Relaxed structures: Fm-3m KBr(110) on Cmce BaSiN2(010)

4 cells of KBr(110) on 3 of BaSiN2(010), with [1-10] along [10-1]; the film is strained by +4.8% and +0.2% in the plane and −1.3% along its normal. The learned potential PET-MAD placed the film on the substrate, for up to three pairs of terminations. DFT then relaxed up to 6 Å on each side of the interface, with the rest of the substrate held and the rest of the film rigid, and the same atoms of each slab alone.

The interface (48 Ba, 32 Br, 32 K, 96 N and 48 Si atoms), relaxed in r2SCAN+rVV10:
256
Lattice="5.5994 7.5741 0 -11.1989 7.5741 0 0 0 53.76" pbc="T T F"
Ba 0.004 3.434 7.26
Ba -8.394 7.945 7.266
Ba -2.795 7.945 7.266
Ba 2.805 7.945 7.266
Ba -5.595 11.008 7.26
Ba 0.004 11.008 7.26
N 0 0.67 7.975
N -2.798 3.132 7.976
N -5.6 8.244 7.975
N 0 8.244 7.975
N -8.398 10.707 7.976
N -2.798 10.707 7.976
N -6.998 5.689 8.059
N -4.199 5.685 8.062
N -1.398 5.689 8.059
N 1.401 5.685 8.062
N 4.201 5.689 8.059
N -4.199 13.259 8.062
Si -2.797 4.818 8.541
Si 2.802 4.818 8.541
Si -5.598 6.558 8.54
Si 0.002 6.558 8.54
Si -2.797 12.392 8.541
Si -5.598 14.132 8.54
Si 0.003 1.087 9.701
Si -2.796 2.716 9.703
Si -5.597 8.661 9.701
Si 0.003 8.661 9.701
Si -8.396 10.29 9.703
Si -2.796 10.29 9.703
N -1.398 1.9 10.265
N 1.403 1.901 10.264
N -2.797 4.391 10.274
N 2.803 4.391 10.274
N -5.598 6.987 10.271
N 0.002 6.987 10.271
N -6.998 9.474 10.265
N -4.196 9.476 10.264
N -1.398 9.474 10.265
N 1.403 9.476 10.264
N -2.797 11.966 10.274
N -5.598 14.561 10.271
Ba -5.598 4.317 10.996
Ba 0.001 4.317 10.996
Ba -8.395 7.06 10.994
Ba -2.796 7.06 10.994
Ba 2.804 7.06 10.994
Ba -5.598 11.891 10.996
Ba 0 0.492 12.943
Ba -2.8 3.295 12.943
Ba -5.599 8.066 12.943
Ba 0 8.066 12.943
Ba -8.399 10.869 12.943
Ba -2.8 10.869 12.943
N 0 3.176 13.659
N -6.999 5.681 13.708
N -4.2 5.681 13.708
N -1.4 5.681 13.708
N 1.4 5.681 13.708
N 4.2 5.681 13.708
N -8.399 8.185 13.659
N -2.8 8.185 13.659
N 2.8 8.185 13.659
N -5.599 10.75 13.659
N 0 10.75 13.659
N -4.2 13.255 13.708
Si -5.599 4.85 14.253
Si 0 4.85 14.253
Si -8.399 6.511 14.253
Si -2.8 6.511 14.253
Si 2.8 6.511 14.253
Si -5.599 12.424 14.253
Si 0 2.724 15.374
Si -8.399 8.637 15.374
Si -2.8 8.637 15.374
Si 2.8 8.637 15.374
Si -5.599 10.298 15.374
Si 0 10.298 15.374
N -1.4 1.893 15.919
N 1.4 1.893 15.919
N -6.999 9.468 15.919
N -4.2 9.468 15.919
N -1.4 9.468 15.919
N 1.4 9.468 15.919
N -5.599 4.398 15.968
N 0 4.398 15.968
N -8.399 6.963 15.968
N -2.8 6.963 15.968
N 2.8 6.963 15.968
N -5.599 11.972 15.968
Ba -2.8 4.279 16.684
Ba 2.8 4.279 16.684
Ba -5.599 7.082 16.684
Ba 0 7.082 16.684
Ba -2.8 11.853 16.684
Ba -5.599 14.656 16.684
Ba 0 3.295 18.628
Ba -8.399 8.066 18.628
Ba -2.8 8.066 18.628
Ba 2.8 8.066 18.628
Ba -5.599 10.869 18.628
Ba 0 10.869 18.628
N 0 0.611 19.344
N -2.8 3.176 19.344
N -5.599 8.185 19.344
N 0 8.185 19.344
N -8.399 10.75 19.344
N -2.8 10.75 19.344
N -6.999 5.681 19.393
N -4.2 5.681 19.393
N -1.4 5.681 19.393
N 1.4 5.681 19.393
N 4.2 5.681 19.393
N -4.2 13.255 19.393
Si -2.8 4.85 19.938
Si 2.8 4.85 19.938
Si -5.599 6.511 19.938
Si 0 6.511 19.938
Si -2.8 12.424 19.938
Si -5.599 14.085 19.938
Si 0 1.063 21.059
Si -2.8 2.724 21.059
Si -5.599 8.637 21.059
Si 0 8.637 21.059
Si -8.399 10.298 21.059
Si -2.8 10.298 21.059
N -1.4 1.893 21.604
N 1.4 1.893 21.604
N -6.999 9.468 21.604
N -4.2 9.468 21.604
N -1.4 9.468 21.604
N 1.4 9.468 21.604
N -2.8 4.398 21.654
N 2.8 4.398 21.654
N -5.599 6.963 21.654
N 0 6.963 21.654
N -2.8 11.972 21.654
N -5.599 14.537 21.654
Ba -5.599 4.279 22.369
Ba 0 4.279 22.369
Ba -8.399 7.082 22.369
Ba -2.8 7.082 22.369
Ba 2.8 7.082 22.369
Ba -5.599 11.853 22.369
Ba 0.008 0.507 24.301
Ba -2.814 3.297 24.327
Ba -0.024 8.095 24.285
Ba -8.381 10.836 24.266
Ba -5.582 8.068 24.363
Ba -2.813 10.857 24.36
N 0.055 3.196 24.945
N -1.411 5.672 25.03
N 1.399 5.687 25.03
N 4.203 5.692 25.026
N -8.379 8.159 25.041
N 2.736 8.187 24.955
N -6.998 5.672 25.136
N -4.205 5.693 25.126
N -2.742 8.168 25.106
N -5.641 10.76 25.079
N -0.031 10.752 25.105
N -4.203 13.236 25.082
Si -0.003 4.857 25.545
Si 2.799 6.524 25.54
Si -5.617 12.434 25.638
Si -5.596 4.853 25.691
Si -8.412 6.491 25.654
Si -2.782 6.49 25.672
Si 0.022 2.747 26.666
Si 2.78 8.633 26.682
Si -8.407 8.603 26.76
Si -2.767 8.604 26.831
Si -5.622 10.321 26.814
Si 0 10.324 26.832
N -1.399 1.905 27.04
N 1.383 1.887 27.228
N 2.817 6.957 27.245
N -4.199 9.459 27.223
N -0.009 4.415 27.251
N -7.029 9.465 27.33
N 1.429 9.485 27.295
N -5.578 4.423 27.418
N -8.451 6.944 27.37
N -2.749 6.909 27.409
N -1.372 9.447 27.43
N -5.646 12.016 27.375
Ba 2.695 4.238 27.836
Ba 0.208 7.098 27.941
Ba -5.79 14.828 28.015
Ba -2.54 4.089 28.144
Ba -5.6 7.158 28.06
Ba -2.909 11.787 28.096
K -8.864 8.466 29.921
K 0.304 10.921 29.969
K -2.226 7.851 30.053
Br -0.917 1.737 30.59
Br 1.642 5.691 30.663
Br -7.158 5.859 30.783
Br -4.358 9.798 30.829
K -6.682 11.719 30.758
Br -3.099 5.362 31.925
Br -0.226 9.371 32.644
K 0.013 3.879 32.725
K 2.874 7.79 32.756
Br -8.233 9.689 32.799
K -5.558 7.675 32.879
Br -5.505 13.492 32.929
K -2.831 11.554 32.973
Br -1.364 2.051 35.09
K -4.163 3.945 35.09
Br -6.963 5.838 35.09
Br 1.436 5.838 35.09
K -9.763 7.732 35.09
K -1.364 7.732 35.09
Br -4.163 9.625 35.09
K -6.963 11.519 35.09
K 0.036 3.945 37.374
Br -2.764 5.838 37.374
K -5.563 7.732 37.374
K 2.836 7.732 37.374
Br -8.363 9.625 37.374
Br 0.036 9.625 37.374
K -2.764 11.519 37.374
Br -5.563 13.412 37.374
Br -1.364 2.051 39.658
K -4.163 3.945 39.658
Br -6.963 5.838 39.658
Br 1.436 5.838 39.658
K -9.763 7.732 39.658
K -1.364 7.732 39.658
Br -4.163 9.625 39.658
K -6.963 11.519 39.658
K 0.036 3.945 41.943
Br -2.764 5.838 41.943
K -5.563 7.732 41.943
K 2.836 7.732 41.943
Br -8.363 9.625 41.943
Br 0.036 9.625 41.943
K -2.764 11.519 41.943
Br -5.563 13.412 41.943
Br -1.358 2.05 44.245
Br -6.958 5.837 44.245
Br 1.441 5.837 44.245
Br -4.158 9.624 44.245
K -4.155 3.943 44.28
K -9.754 7.73 44.28
K -1.355 7.73 44.28
K -6.954 11.517 44.28
K 0.046 3.94 46.403
K -5.553 7.727 46.403
K 2.846 7.727 46.403
K -2.754 11.514 46.403
Br -2.752 5.834 46.467
Br -8.351 9.621 46.467
Br 0.048 9.621 46.467
Br -5.551 13.408 46.467

The strained slab of Fm-3m KBr(110) alone (32 Br and 32 K atoms), relaxed in r2SCAN+rVV10:
64
Lattice="5.5994 7.5741 0 -11.1989 7.5741 0 0 0 30.24" pbc="T T F"
Br -1.361 2.096 7.161
K -4.159 3.998 7.231
Br -6.964 5.88 7.162
Br 1.448 5.873 7.161
K -9.772 7.79 7.228
K -1.353 7.772 7.234
Br -4.153 9.662 7.162
K -6.94 11.55 7.232
K 0.043 3.991 9.353
Br -2.761 5.884 9.403
K -5.557 7.772 9.352
K 2.835 7.779 9.351
Br -8.361 9.668 9.399
Br 0.039 9.672 9.4
K -2.768 11.571 9.353
Br -5.564 13.461 9.401
Br -1.364 2.099 11.701
K -4.164 3.992 11.701
Br -6.964 5.886 11.701
Br 1.436 5.886 11.701
K -9.763 7.779 11.701
K -1.364 7.779 11.701
Br -4.164 9.673 11.701
K -6.964 11.566 11.701
K 0.036 3.992 13.986
Br -2.764 5.886 13.986
K -5.564 7.779 13.986
K 2.835 7.779 13.986
Br -8.363 9.673 13.986
Br 0.036 9.673 13.986
K -2.764 11.566 13.986
Br -5.564 13.46 13.986
Br -1.364 2.099 16.27
K -4.164 3.992 16.27
Br -6.964 5.886 16.27
Br 1.436 5.886 16.27
K -9.763 7.779 16.27
K -1.364 7.779 16.27
Br -4.164 9.673 16.27
K -6.964 11.566 16.27
K 0.036 3.992 18.554
Br -2.764 5.886 18.554
K -5.564 7.779 18.554
K 2.835 7.779 18.554
Br -8.363 9.673 18.554
Br 0.036 9.673 18.554
K -2.764 11.566 18.554
Br -5.564 13.46 18.554
Br -1.359 2.098 20.857
K -4.155 3.991 20.892
Br -6.958 5.885 20.857
Br 1.441 5.885 20.857
K -9.754 7.778 20.892
K -1.355 7.778 20.892
Br -4.159 9.672 20.857
K -6.955 11.565 20.892
K 0.046 3.988 23.014
K -5.554 7.775 23.014
K 2.845 7.775 23.014
K -2.754 11.562 23.014
Br -2.752 5.882 23.079
Br -8.351 9.669 23.079
Br 0.048 9.669 23.079
Br -5.552 13.456 23.079
